Relaxed structures: amorphous Ta0.7La0.3O1.89N0.21 on 4H-SiC

The learned potential PET-MAD made the insulator by melting and quenching. DFT then relaxed each cell, the stacks only partly.

A cell of the glass alone (La9N6O57Ta21), relaxed in r2SCAN:
93
Lattice="11.2381 -0.3571 0.1748 -0.3571 11.7784 0.0997 0.1748 0.0997 11.198" pbc="T T T"
O 8.616 9.828 0.565
Ta 9.404 2.133 0.7
O 10.484 5.581 0.791
O 1.59 6.786 1.22
O 6.494 5.542 1.38
O 8.254 0.835 1.454
Ta 5.161 6.871 1.487
O 10.819 0.876 1.553
La 0.914 4.447 1.585
O 8.74 7.308 1.563
N 2.343 2.071 1.714
O 3.54 8.497 1.709
Ta 9.069 11.076 1.869
La 10.969 7.885 2.044
O 9.67 3.358 2.116
Ta 1.313 0.472 2.186
O 10.872 10.341 2.18
O 6.237 8.242 2.375
O 2.22 10.802 2.402
O 4.079 5.988 2.659
La 8.29 5.36 3.309
Ta 3.058 9.388 3.373
O 8.457 10.575 3.485
O 4.911 10.211 3.622
O 1.775 4.114 3.749
O 4.315 1.345 3.786
O 1.279 0.96 3.936
O 1.544 8.315 3.892
N 10.171 6.835 4.065
Ta 2.782 2.585 4.225
Ta 5.984 8.196 4.259
O 6.471 6.434 4.402
O 4.111 8.079 4.624
La 3.152 5.924 4.799
Ta 4.489 11.65 4.876
O 4.054 3.74 5.034
O 2.859 10.616 5.018
Ta -0.096 7.978 5.243
O 7.958 4.028 5.286
O -0.202 9.913 5.27
O 7.008 8.936 5.559
O 6.269 11.475 5.685
La 8.786 10.351 5.796
O 2.306 2.105 5.947
O 1.009 6.544 6.05
O 4.425 0.515 6.541
La 1.106 11.682 6.46
O 10.485 0.304 6.559
O 9.642 7.722 6.705
O 6.598 2.036 6.929
Ta 7.773 3.656 7.056
O 3.483 6.819 7.116
La 4.273 2.858 7.343
Ta 6.4 0.177 7.469
O 9.026 2.445 7.828
O 8.861 5.135 7.756
O 8.201 -0.168 7.948
O 2.398 4.588 7.855
Ta 1.746 6.539 7.881
O 0.855 8.413 7.886
O 7.035 7.404 8.01
O 6.22 4.31 8.065
Ta 8.766 6.983 8.22
O 5.13 10.295 8.223
O 0.353 2.353 8.321
Ta 9.979 0.87 8.38
O 2.196 10.868 8.547
La 4.931 7.958 8.74
O 10.812 10.919 8.834
O 5.297 0.875 8.956
N 0.299 5.5 8.98
O 2.849 2.323 9.232
Ta 1.316 3.693 9.214
Ta 0.12 9.54 9.219
O 2.58 7.219 9.487
N 9.595 8.432 9.521
Ta 3.716 11.138 9.512
N 8.591 6.23 10.173
O 9.691 1.025 10.254
La 6.521 4.697 10.439
Ta 10.044 4.977 10.443
O 3.908 9.466 10.382
O 8.596 3.577 10.827
O 3.52 0.396 10.929
O 11.155 3.191 10.922
O 2.413 4.039 10.878
O 6.538 8.062 10.865
N 1.061 9.131 10.884
O 4.439 6.687 11.022
Ta 8.342 8.087 11.14
Ta 3.449 2.326 11.156
Ta 2.626 8.041 11.225
O 5.12 3.007 11.26

A cell of the glass alone (La9N6O57Ta21), relaxed in r2SCAN:
93
Lattice="11.2903 -0.0925 -0.1423 -0.0925 11.0077 0.0544 -0.1423 0.0544 10.8049" pbc="T T T"
O 0.57 5.184 0.025
O 4.569 0.781 0.061
Ta 8.984 0.51 0.169
Ta 6.926 3.176 0.21
O 10.286 2.063 0.268
O 4.787 8.413 0.251
La 8.562 6.345 0.454
O 10.859 10.485 0.502
N 1.684 1.389 0.646
O 6.223 5.271 0.572
O 1.845 7.191 0.562
O 3.082 3.889 0.735
O 2.363 9.69 0.746
Ta 3.623 1.932 1.095
O 7.723 10.264 1.229
O 5.317 3.059 1.439
Ta 1.952 5.282 1.383
N 3.741 6.281 1.704
Ta 3.384 8.346 1.663
Ta 0.186 1.825 1.916
O 7.695 2.722 2.052
O 8.909 7.885 2.14
Ta 5.052 4.926 2.194
O 9.52 0.677 2.281
O 1.081 3.518 2.364
O 9.622 5.29 2.569
O 4.802 9.366 2.657
Ta 8.81 9.63 2.713
O 3.593 1.354 2.81
O 1.123 5.894 3.032
O 6.254 5.709 3.336
O 2.48 8.37 3.287
O 0.859 0.809 3.443
O 10.38 2.78 3.374
Ta 8.462 2.097 3.594
Ta 11.012 4.715 3.645
O 10.543 9.486 3.619
O 3.988 4.179 3.665
N 7.547 9.299 4.047
La 8.326 6.714 4.318
Ta 5.645 9.386 4.304
O 7 1.264 4.55
La 2.553 2.428 4.554
O 8.354 3.676 4.643
Ta 11.022 -0.034 4.791
O 9.393 0.728 4.931
O 10.56 6.081 4.874
O 5.395 7.778 5.03
La 1.199 7.964 5.045
O 1.089 4.194 5.431
La 4.776 5.556 5.54
O 5.086 10.622 5.694
O 0.731 1.378 6.001
O 7.247 5.502 5.997
O 2.482 6.368 6.101
O 2.553 9.747 6.16
O 11.067 9.658 6.166
Ta 6.86 0.662 6.484
O 5.92 3.284 6.48
Ta 8.169 3.771 6.57
O 8.512 7.635 6.778
O 3.208 1.615 6.872
O 9.942 3.719 6.851
O 7.623 10.21 7.074
O 8.01 1.99 7.245
O 3.517 4.17 7.186
Ta 1.654 4.967 7.159
Ta 3.723 10.515 7.343
O 5.486 6.432 7.644
Ta 1.337 1.483 7.795
Ta 4.775 2.744 7.801
Ta 7.359 6.567 7.779
N 5.446 0.863 7.882
O 0.167 5.873 8.001
La 9.723 9.201 8.102
N 1.246 3.256 8.304
O 8.101 4.878 8.271
O 4.459 9.196 8.36
O 2.51 0.147 8.782
O 0.007 0.614 8.879
O 2.378 6.21 8.887
La 10.334 3.818 9.186
O 5.449 3.439 9.409
O 0.731 8.879 9.361
O 7.163 7.451 9.45
Ta 0.725 6.994 9.665
O 10.071 7.018 9.653
O 8.547 10.34 9.659
La 4.55 6.602 9.765
La 5.89 10.27 10.04
N 7.358 1.553 10.351
Ta 1.033 10.748 10.507
O 8.379 4.151 10.706

A cell of the glass alone (La9N6O57Ta21), relaxed in r2SCAN:
93
Lattice="11.8361 0.0773 0.2792 0.0773 10.5574 -0.2099 0.2792 -0.2099 11.876" pbc="T T T"
O 0.363 7.73 -0.096
O 3.327 2.627 0.034
La 1.522 4.27 0.108
O 4.614 0.234 0.233
O 5.806 3.243 0.207
O 10.482 10.052 0.462
O 8.669 4.324 0.616
O 7.591 8.394 0.734
Ta 2.647 0.974 0.839
O 8.039 1.476 0.926
N 1.512 9.856 1.003
La 10.713 1.788 1.166
Ta 7.348 3.162 1.212
O 1.176 2.09 1.265
Ta 9.764 5.825 1.373
La 6.602 10.286 1.385
O 11.206 4.755 1.475
Ta 11.426 9.035 1.629
O 1.943 5.364 2.136
O 10.212 7.619 2.214
O 3.26 0.459 2.58
O 3.764 7.475 2.778
O 8.641 5.681 2.899
O 6.912 3.255 2.962
O 1.056 8.126 2.973
N 11.393 10.46 3.044
Ta 1.806 10.078 3.148
O 9.865 2.427 3.325
Ta 2.117 6.564 3.427
O 8.197 0.012 3.542
La 8.29 7.872 3.804
N 6.072 9.462 3.808
Ta 9.916 0.822 4.312
Ta 4.704 8.233 4.252
O 1.427 0.999 4.421
O 6.012 6.729 4.385
O 2.927 9.217 4.509
La 8.24 4.02 4.719
O 3.411 5.799 4.787
O 0.935 5.977 4.924
O 5.391 1.506 5.034
Ta 6.826 0.443 5.152
O 9.642 9.473 5.178
O 8.259 1.71 5.397
O 5.923 4.16 5.608
O 8.754 6.446 5.635
O 10.917 1.21 5.887
Ta 5.05 5.751 5.87
N 1.983 3.25 6.112
O 4.492 7.841 6.136
Ta 1.123 1.553 6.271
O 0.664 9.932 6.378
Ta 1.675 5.176 6.48
Ta 10.685 9.627 6.744
La 4.292 2.53 6.85
O 6.728 -0.04 6.975
O 2.717 0.809 6.973
O 8.263 4.424 7.236
O 3.827 4.974 7.206
La 2.617 8.952 7.164
O 6.283 6.313 7.363
Ta 8.159 6.61 7.396
O 10.759 7.924 7.396
O 7.952 8.476 7.52
O 1.962 6.696 7.639
O 11.973 4.833 7.821
O 0.236 2.041 7.965
O 9.676 0.039 8.26
Ta 7.9 10.216 8.41
O 7.74 1.694 8.656
Ta 7.998 3.502 8.825
O 4.293 9.083 8.861
O 9.019 6.409 9.074
N 4.585 1.705 9.322
La 4.662 6.452 9.305
La 11.634 6.894 9.341
O 1.266 8.661 9.36
Ta 11.579 3.421 9.498
N 6.364 4.138 9.539
O 9.71 3.622 9.695
O 6.626 10.263 9.813
O 8.815 9.081 9.934
O 0.624 4.821 10.043
Ta 4.651 -0.02 10.152
O 6.625 7.081 10.329
O 3.682 4.56 10.352
Ta 4.934 3.19 10.518
Ta 8.306 7.568 10.842
O 2.71 -0.045 10.878
O 11.96 2.462 11.037
O 3.443 7.481 11.065
Ta 2.046 8.624 11.07
O 9.819 6.502 11.538

A cell of the glass alone (La9N6O57Ta21), relaxed in r2SCAN:
93
Lattice="10.9513 0.1898 0.0909 0.1898 11.313 -0.255 0.0909 -0.255 10.949" pbc="T T T"
La 9.663 9.296 0.221
O 1.49 4.696 0.325
O 3.091 0.689 0.441
O 10.152 6.756 0.416
O 1.167 9.104 0.454
O 8.914 2.519 0.658
Ta 7.603 1.26 0.839
O 3.545 9.627 0.787
Ta 1.82 10.878 0.77
La 6.384 7.366 0.989
Ta 5.034 10.891 0.98
La 0.218 2.889 1.242
O 5.148 5.075 1.299
Ta 3.231 5.158 1.34
O 2.491 6.999 1.32
O 6.427 9.783 1.258
O 6.26 2.641 1.39
O 8.04 5.3 1.451
O 0.515 0.767 2.124
O 8.45 7.909 2.138
Ta 9.623 6.389 2.151
Ta 6.806 4.16 2.298
N 2.551 3.681 2.421
O 7.794 0.708 2.606
O 10.002 10.06 2.599
O 4.97 7.935 2.828
O 1.978 10.32 2.825
O 4.539 0.479 2.887
O 10.532 4.776 2.993
O 3.498 5.855 3.2
O 10.863 7.283 3.36
La 2.09 8.032 3.404
O 7.78 3.234 3.638
Ta 11.143 11.022 3.601
O 6.081 5.217 3.714
Ta 2.891 4.252 4.235
O 8.73 6.112 4.196
Ta 5.081 6.891 4.33
O 9.898 1.165 4.539
Ta 7.931 1.258 4.51
La 8.597 8.621 4.587
Ta 4.371 1.05 4.661
O 6.01 1.828 4.923
O 3.14 2.436 4.924
Ta 10.494 5.661 4.903
O 0.365 9.551 4.894
O 7.726 10.909 4.883
N 1.571 5.323 5.172
O 6.595 7.501 5.171
O 4.26 5.102 5.416
N 3.626 7.676 5.386
O 4.165 10.934 5.43
La 7.252 4.627 5.789
O 9.846 4.315 6.014
O 10.272 7.223 6.054
O 8.187 2.23 6.249
Ta 2.897 6.244 6.542
O 9.143 9.55 6.812
O 1.616 7.527 6.988
O 0.641 1.945 7.204
Ta 10.857 8.851 7.17
La 3.608 9.554 7.231
Ta 9.719 2.567 7.372
O 5.903 3.911 7.529
O 7.574 6.485 7.52
O 0.944 10.257 7.46
O 3.031 4.639 7.805
O 4.634 6.573 7.787
O 6.003 9.149 7.882
La 7.642 11.008 8.101
O 5.509 0.996 8.223
O 9.547 0.994 8.382
O 9.102 3.757 8.594
Ta 6.357 7.43 8.597
N 2.837 0.398 8.68
Ta 0.98 0.634 8.672
O 0.615 5.103 8.666
Ta 4.865 4.679 8.784
O 10.416 8.297 8.872
La 9.403 6.009 9.052
O 2.564 8.534 9.097
Ta 1.927 4.109 9.433
Ta 4.344 1.257 9.629
O 1.033 2.443 9.734
O 6.205 5.652 9.73
N 3.995 3.17 9.787
O 7.746 7.831 9.898
O 3.346 5.749 10.153
O 4.987 7.892 10.227
O 8.588 10.921 10.417
O 0.621 -0.089 10.491
Ta 3.125 7.742 10.597
N 5.792 0.409 10.822

A cell of the glass alone (La9N6O57Ta21), relaxed in r2SCAN:
93
Lattice="10.9946 -0.1569 0.0202 -0.1569 11.3766 0.0587 0.0202 0.0587 11.2257" pbc="T T T"
Ta 10.781 0.104 0.349
Ta 1.607 3.647 0.287
Ta 8.228 6.111 0.322
N 6.413 0.448 0.411
Ta 4.618 1.141 0.881
O 5.767 2.852 0.987
Ta 7.095 10.302 1.064
O 3.12 2.509 1.218
O 2.506 5.143 1.177
O 9.141 10.245 1.152
O 4.327 6.793 1.538
O 7.879 7.835 1.452
O 9.527 5.648 1.629
O 2.549 9 1.63
O 5.586 9.248 1.622
O 6.685 5.541 1.853
Ta 2.296 6.97 1.87
Ta 6.136 7.34 2.065
O 0.69 3.568 2.213
La 4.587 4.409 2.221
N 0.082 0.422 2.311
O 4.356 0.516 2.587
Ta 10.347 4.574 2.933
O 0.855 6.274 2.862
O 7.518 10.967 2.899
O 8.998 3.329 2.997
Ta 9.477 10.612 3.127
La 2.001 1.563 3.424
O 2.993 7.356 3.63
La 4.047 9.512 3.622
O 5.906 7.67 3.866
La 7.479 2.04 4.117
O 3.116 3.584 4.225
O 5.774 3.778 4.165
N 10.127 9.151 4.16
O 9.259 0.411 4.652
O 10.272 5.105 4.803
O 3.029 11.238 4.895
O 0.651 1.65 5.308
La 1.944 6.252 5.354
Ta 4.466 3.575 5.526
O 5.383 10.196 5.526
O 5.57 1.775 5.672
O 4.234 5.484 5.705
O 8.535 3.214 5.838
O 8.656 7.124 5.861
Ta 9.861 8.538 5.921
Ta 4.522 0.195 6.137
Ta 10.493 0.345 6.12
O 3.068 8.293 6.085
La 5.923 7.237 6.214
Ta 8.814 4.975 6.267
O 3.232 2.043 6.477
O 0.566 10.399 6.517
O 7.002 5.305 6.626
O 0.401 7.797 6.717
O 9.022 9.966 6.81
Ta 2.01 9.309 7.218
O 9.748 1.113 7.602
O 4.212 3.846 7.599
N 3.254 10.684 7.648
O 2.3 5.861 7.845
O 0.832 3.089 7.929
O 9.731 4.96 7.881
O 6.706 8.613 8.049
O 5.694 0.218 8.062
Ta 2.541 2.666 8.213
O 4.7 6.985 8.714
La 7.819 11.144 8.668
Ta 3.841 5.237 8.796
O 1.822 8.678 8.979
O 2.513 1.053 9.095
O 7.512 2.236 9.142
La 0.364 6.587 9.188
Ta 4.218 0.066 9.257
La 9.852 2.886 9.341
Ta 5.856 8.296 9.628
O 5.522 4.582 9.73
N 2.78 3.995 9.856
O 4.269 9.463 9.922
O 4.823 1.834 9.98
O 9.303 6.857 10.242
O 9.446 0.625 10.321
Ta 6.454 3.149 10.365
O 7.112 9.618 10.424
O 0.243 4.657 10.643
O 6.496 6.971 10.799
O 7.972 4.306 10.871
N 0.771 10.352 10.915
Ta 2.287 9.333 10.954
O 0.657 2.042 11.112
O 1.683 7.472 11.21
O 3.386 11.231 11.252

A cell of the glass alone (La9N6O57Ta21), relaxed in r2SCAN:
93
Lattice="11.0484 0.1079 -0.2764 0.1079 11.3729 0.1031 -0.2764 0.1031 11.4796" pbc="T T T"
N 8.529 5.847 -0.154
O 6.296 9.464 -0.05
Ta 4.295 9.562 0.019
Ta 9.931 6.999 0.543
O 2.374 9.203 0.457
O 8.682 2.726 0.606
O 4.444 7.751 0.592
Ta 5.424 3.896 0.94
Ta 0.71 9.946 1.149
La 2.422 6.561 1.236
O 4.508 10.884 1.304
Ta 8.674 4.382 1.358
La 6.582 7.419 1.429
O 4.213 5.127 1.512
O 10.425 5.356 1.549
La 6.853 0.21 1.611
N 6.922 5.04 1.915
O 0.322 8.094 1.987
N 5.612 2.374 2.167
O 8.934 7.675 2.166
O 1.716 11.099 2.246
N 10.282 10.513 2.324
O 0.043 2.034 3.127
O 6.167 9.486 3.232
O 8.137 1.039 3.317
O 8.836 4.167 3.338
Ta 10.049 8.89 3.251
O 1.686 5.861 3.415
Ta 0.343 0.339 3.644
La 3.754 10.371 3.562
O 3.088 8.191 3.734
O 6.768 7.062 3.806
Ta 5.165 2.667 4.026
La 0.195 4.178 4.048
Ta 7.226 5.206 4.018
O 3.296 2.871 4.139
O 8.604 9.33 4.393
N 5.687 4.413 4.546
O 10.5 6.75 4.57
Ta 1.691 7.321 4.648
N 1.966 0.285 4.668
O 4.664 0.79 4.656
O 0.507 8.958 4.726
O 10.208 0.224 4.939
Ta 6.822 8.721 4.906
Ta 8.598 1.405 5.053
O 6.703 2.054 5.35
O 9.792 2.819 5.568
Ta 2.821 1.671 5.662
O 1.406 3.102 5.745
O 8.079 5.573 5.723
O 5.995 10.123 5.862
O 2.18 6.745 6.23
O 5.811 7.563 6.232
O 7.917 0.204 6.345
Ta 9.713 6.504 6.278
O 8.251 8.048 6.448
Ta 5.817 0.57 6.451
O 4.492 2.289 6.659
O 10.665 4.916 6.799
O 3.838 11.267 6.961
La 10.208 10.112 7.057
O 1.63 1.358 7.264
Ta 0.188 2.779 7.283
O 10.704 7.696 7.349
Ta 6.906 7.161 7.69
O 10.277 1.609 7.926
O 5.961 0.76 8.273
O 8.654 6.239 8.296
O 1.233 10.295 8.354
O 6.279 5.538 8.49
Ta 2.739 11.314 8.489
O 1.259 3.573 8.749
La 5.28 2.936 8.903
O 8.846 10.415 8.884
O 7.582 3.078 9.005
O 6.741 8.513 8.968
La 0.364 5.812 9.24
O 2.878 1.499 9.491
Ta 7.938 4.847 9.592
O 9.756 4.299 9.686
O 3.748 10.174 9.714
La 9.461 1.678 10.165
Ta 7.686 9.846 10.176
Ta 2.027 3.064 10.483
O 6.263 4.26 10.835
O 1.859 4.931 10.924
O 10.765 11.033 10.972
O 3.927 3.157 11.086
O 7.732 11.524 11.105
O 0.084 7.078 11.16
O 8.742 8.719 11.197
O 0.697 2.259 11.354

A periodic stack with two interfaces, and hydrogen caps where the channel is cut (C120H24La9N8O66Si120Ta21), relaxed in r2SCAN:
368
Lattice="9.2284 5.328 0 -9.2284 5.328 0 0 0 44.9668" pbc="T T T"
Si 0.039 0.03 -0.003
Si -1.522 2.662 0.03
Si 3.085 5.327 0.023
Si 4.607 7.973 -0.002
Si 1.574 2.642 0.053
Si -3.07 5.334 0.056
C 0.014 1.78 0.649
C -4.611 4.426 0.636
C -1.535 4.438 0.645
C 1.542 4.433 0.603
C 4.615 4.429 0.641
C -7.671 4.457 0.636
C 7.702 4.459 0.572
C -6.106 7.092 0.618
C -3.044 7.11 0.641
C -0.003 7.085 0.586
C 3.057 7.113 0.617
C 6.156 7.084 0.588
Si 0.001 1.773 2.524
Si -7.684 4.444 2.515
Si -4.617 4.435 2.52
Si -1.536 4.441 2.521
Si 1.538 4.439 2.507
Si 4.616 4.436 2.513
Si 7.69 4.446 2.49
Si -6.14 7.099 2.512
Si -3.068 7.107 2.52
Si -0.003 7.096 2.497
Si 3.071 7.109 2.508
Si 6.152 7.096 2.498
C -1.538 0.888 3.142
C 1.538 0.888 3.142
C -6.152 3.552 3.142
C -3.076 3.552 3.142
C 0 3.552 3.142
C 3.076 3.552 3.142
C 6.152 3.552 3.142
C -4.614 6.216 3.142
C -1.538 6.216 3.142
C 1.538 6.216 3.142
C 4.614 6.216 3.142
C 0 8.88 3.142
Si -1.538 0.888 5.036
Si 1.538 0.888 5.036
Si -6.152 3.552 5.036
Si -3.076 3.552 5.036
Si 0 3.552 5.036
Si 3.076 3.552 5.036
Si 6.152 3.552 5.036
Si -4.614 6.216 5.036
Si -1.538 6.216 5.036
Si 1.538 6.216 5.036
Si 4.614 6.216 5.036
Si 0 8.88 5.036
C -3.076 1.776 5.666
C 0 1.776 5.666
C 3.076 1.776 5.666
C -7.69 4.44 5.666
C -4.614 4.44 5.666
C -1.538 4.44 5.666
C 1.538 4.44 5.666
C 4.614 4.44 5.666
C 7.69 4.44 5.666
C -3.076 7.104 5.666
C 0 7.104 5.666
C 3.076 7.104 5.666
Si -3.076 1.776 7.554
Si 0 1.776 7.554
Si 3.076 1.776 7.554
Si -7.69 4.44 7.554
Si -4.614 4.44 7.554
Si -1.538 4.44 7.554
Si 1.538 4.44 7.554
Si 4.614 4.44 7.554
Si 7.69 4.44 7.554
Si -3.076 7.104 7.554
Si 0 7.104 7.554
Si 3.076 7.104 7.554
C 0 0 8.178
C -4.614 2.664 8.178
C -1.538 2.664 8.178
C 1.538 2.664 8.178
C 4.614 2.664 8.178
C -6.152 5.328 8.178
C -3.076 5.328 8.178
C 0 5.328 8.178
C 3.076 5.328 8.178
C 6.152 5.328 8.178
C -1.538 7.992 8.178
C 1.538 7.992 8.178
Si 0 0 10.071
Si -4.614 2.664 10.071
Si -1.538 2.664 10.071
Si 1.538 2.664 10.071
Si 4.614 2.664 10.071
Si -6.152 5.328 10.071
Si -3.076 5.328 10.071
Si 0 5.328 10.071
Si 3.076 5.328 10.071
Si 6.152 5.328 10.071
Si -1.538 7.992 10.071
Si 1.538 7.992 10.071
C -3.076 1.776 10.702
C 0 1.776 10.702
C 3.076 1.776 10.702
C -7.69 4.44 10.702
C -4.614 4.44 10.702
C -1.538 4.44 10.702
C 1.538 4.44 10.702
C 4.614 4.44 10.702
C 7.69 4.44 10.702
C -3.076 7.104 10.702
C 0 7.104 10.702
C 3.076 7.104 10.702
H -3.076 1.776 11.772
H 0 1.776 11.772
H 3.076 1.776 11.772
H -7.69 4.44 11.772
H -4.614 4.44 11.772
H -1.538 4.44 11.772
H 1.538 4.44 11.772
H 4.614 4.44 11.772
H 7.69 4.44 11.772
H -3.076 7.104 11.772
H 0 7.104 11.772
H 3.076 7.104 11.772
H -3.076 1.776 15.632
H 0 1.776 15.632
H 3.076 1.776 15.632
H -7.69 4.44 15.632
H -4.614 4.44 15.632
H -1.538 4.44 15.632
H 1.538 4.44 15.632
H 4.614 4.44 15.632
H 7.69 4.44 15.632
H -3.076 7.104 15.632
H 0 7.104 15.632
H 3.076 7.104 15.632
C -3.076 1.776 16.702
C 0 1.776 16.702
C 3.076 1.776 16.702
C -7.69 4.44 16.702
C -4.614 4.44 16.702
C -1.538 4.44 16.702
C 1.538 4.44 16.702
C 4.614 4.44 16.702
C 7.69 4.44 16.702
C -3.076 7.104 16.702
C 0 7.104 16.702
C 3.076 7.104 16.702
Si 0 0 17.333
Si -4.614 2.664 17.333
Si -1.538 2.664 17.333
Si 1.538 2.664 17.333
Si 4.614 2.664 17.333
Si -6.152 5.328 17.333
Si -3.076 5.328 17.333
Si 0 5.328 17.333
Si 3.076 5.328 17.333
Si 6.152 5.328 17.333
Si -1.538 7.992 17.333
Si 1.538 7.992 17.333
C 0 0 19.227
C -4.614 2.664 19.227
C -1.538 2.664 19.227
C 1.538 2.664 19.227
C 4.614 2.664 19.227
C -6.152 5.328 19.227
C -3.076 5.328 19.227
C 0 5.328 19.227
C 3.076 5.328 19.227
C 6.152 5.328 19.227
C -1.538 7.992 19.227
C 1.538 7.992 19.227
Si -3.076 1.776 19.85
Si 0 1.776 19.85
Si 3.076 1.776 19.85
Si -7.69 4.44 19.85
Si -4.614 4.44 19.85
Si -1.538 4.44 19.85
Si 1.538 4.44 19.85
Si 4.614 4.44 19.85
Si 7.69 4.44 19.85
Si -3.076 7.104 19.85
Si 0 7.104 19.85
Si 3.076 7.104 19.85
C -3.076 1.776 21.738
C 0 1.776 21.738
C 3.076 1.776 21.738
C -7.69 4.44 21.738
C -4.614 4.44 21.738
C -1.538 4.44 21.738
C 1.538 4.44 21.738
C 4.614 4.44 21.738
C 7.69 4.44 21.738
C -3.076 7.104 21.738
C 0 7.104 21.738
C 3.076 7.104 21.738
Si -1.538 0.888 22.368
Si 1.538 0.888 22.368
Si -6.152 3.552 22.368
Si -3.076 3.552 22.368
Si 0 3.552 22.368
Si 3.076 3.552 22.368
Si 6.152 3.552 22.368
Si -4.614 6.216 22.368
Si -1.538 6.216 22.368
Si 1.538 6.216 22.368
Si 4.614 6.216 22.368
Si 0 8.88 22.368
C -1.538 0.888 24.262
C 1.538 0.888 24.262
C -6.152 3.552 24.262
C -3.076 3.552 24.262
C 0 3.552 24.262
C 3.076 3.552 24.262
C 6.152 3.552 24.262
C -4.614 6.216 24.262
C -1.538 6.216 24.262
C 1.538 6.216 24.262
C 4.614 6.216 24.262
C 0 8.88 24.262
Si -3.067 1.78 24.902
Si -0.004 1.777 24.929
Si -4.614 4.432 24.889
Si -1.543 4.433 24.902
Si 1.528 4.447 24.91
Si 4.612 4.45 24.876
Si 7.695 4.448 24.905
Si -6.16 7.096 24.852
Si -3.073 7.092 24.854
Si -0.001 7.105 24.906
Si 3.071 7.103 24.891
Si 1.539 9.766 24.904
C -3.075 1.784 26.788
C 0.002 1.774 26.835
C -7.689 4.443 26.789
C -4.625 4.429 26.761
C -1.56 4.435 26.782
C 1.518 4.456 26.8
C 7.682 4.451 26.779
C -6.165 7.095 26.757
C -3.088 7.079 26.76
C -0.021 7.107 26.799
C 3.071 7.098 26.762
C 4.6 4.456 26.854
Si -4.621 7.98 27.05
Si 1.546 2.688 27.45
Si -6.144 5.312 27.396
Si -3.106 5.297 27.449
Si -0.04 5.323 27.411
Si 6.183 5.351 27.436
Si -1.574 8.012 27.412
Si 1.538 7.992 27.384
Si 4.6 7.985 27.382
Si -1.537 2.669 27.46
Si 3.019 5.356 27.474
Si 0.002 10.632 27.481
O 1.726 2.702 29.032
O -6.006 5.385 29.023
O 1.595 7.934 29.015
O -1.752 7.999 28.99
O 4.572 7.967 29.035
O -1.58 2.708 29.129
O -0.218 5.257 29.063
O 2.989 5.477 29.1
O 6.159 5.494 29.07
O 0.023 10.529 29.089
N -3.164 5.237 29.156
Ta -1.59 4.791 30.306
Ta -4.776 4.809 30.405
Ta 5.976 6.926 30.391
Ta 2.839 7.097 30.415
La 0.465 1.654 30.662
La -0.317 8.36 30.658
O -3.23 3.55 31.081
O -6.032 3.55 31.135
La 4.015 3.766 31.238
N 4.434 6.259 31.205
O -1.56 6.266 31.405
O 1.412 6.725 31.444
O -4.781 6.18 31.567
N -1.994 1.246 31.828
O 2.28 2.442 31.816
O -0.767 3.723 31.78
O 0.063 10.28 31.968
O 6.651 3.928 32.099
Ta -1.955 2.8 33.118
Ta 7.781 4.953 33.102
O 3.244 4.495 33.281
O -3.121 4.447 33.499
O -0.416 8.407 33.63
La -1.239 6.126 33.83
La -6.317 6.838 33.803
O -0.806 1.517 34.087
O 5.757 7.293 34.067
O -7.744 5.005 34.3
O 3.022 8.081 34.41
Ta -4.495 3.57 34.6
O -0.974 3.887 34.593
O -4.282 7.776 34.611
O 1.052 6.278 34.666
Ta 1.179 8.589 34.737
Ta 2.431 4.944 34.849
O 6.903 4.474 34.947
O -5.154 5.298 35.312
N 1.764 3.131 35.369
Ta -0.038 2.732 35.808
Ta -3.137 8.324 35.92
O 3.778 5.407 35.977
O -1.807 7.027 36.07
N -3.869 3.362 36.335
La 5.942 6.295 36.536
O 0.69 8.86 36.466
O -0.533 1.157 36.756
Ta -4.629 5.001 37.194
O -0.249 3.923 37.309
O -4.132 6.874 37.422
O 5.804 4.02 37.509
O -6.231 4.759 37.995
La -8.473 5.009 38.216
O 0.575 6.963 38.434
O 4.973 7.126 38.497
O 1.495 1.942 38.603
O -3.289 4.664 38.621
La -1.82 6.478 38.669
O -1.566 2.554 39.133
La 3.885 2.963 39.146
Ta 0.271 3.282 39.102
O 1.991 4.454 39.157
Ta -3.385 2.867 39.66
Ta 1.256 6.142 39.893
N -0.321 5.017 40.233
O -3.229 7.454 40.513
O -4.953 3.869 40.624
O 2.952 6.519 40.851
O -8.159 4.947 40.955
O 5.82 6.874 41.044
O -6.183 7.024 40.962
O 0.357 7.552 40.965
N 0.267 2.555 41.092
O 4.694 4.386 41.094
O -1.583 9.525 41.219
O -2.622 4.062 41.356
Ta 1.537 1.335 41.891
Ta -3.162 8.668 41.936
Ta -0.836 3.94 41.982
Ta 4.365 6.151 42.018
Ta 0.082 9.015 42.058
Ta -4.496 4.32 42.348
N 4.562 7.964 43.215
O -0.081 5.143 43.279
O 5.935 5.218 43.261
O -6.026 5.28 43.267
O -9.023 5.395 43.31
O -4.332 7.982 43.336
O -1.527 8.15 43.281
O 1.667 2.495 43.407
O -1.416 2.741 43.375
O -3.159 5.326 43.393
O 3.174 5.42 43.373
O 1.309 8.197 43.353
Si -0.006 5.296 44.936
Si 6.124 5.307 44.903
Si -1.527 8.001 44.95
Si -6.129 5.32 44.958
Si -4.566 7.99 44.96
Si 1.516 8.018 44.96
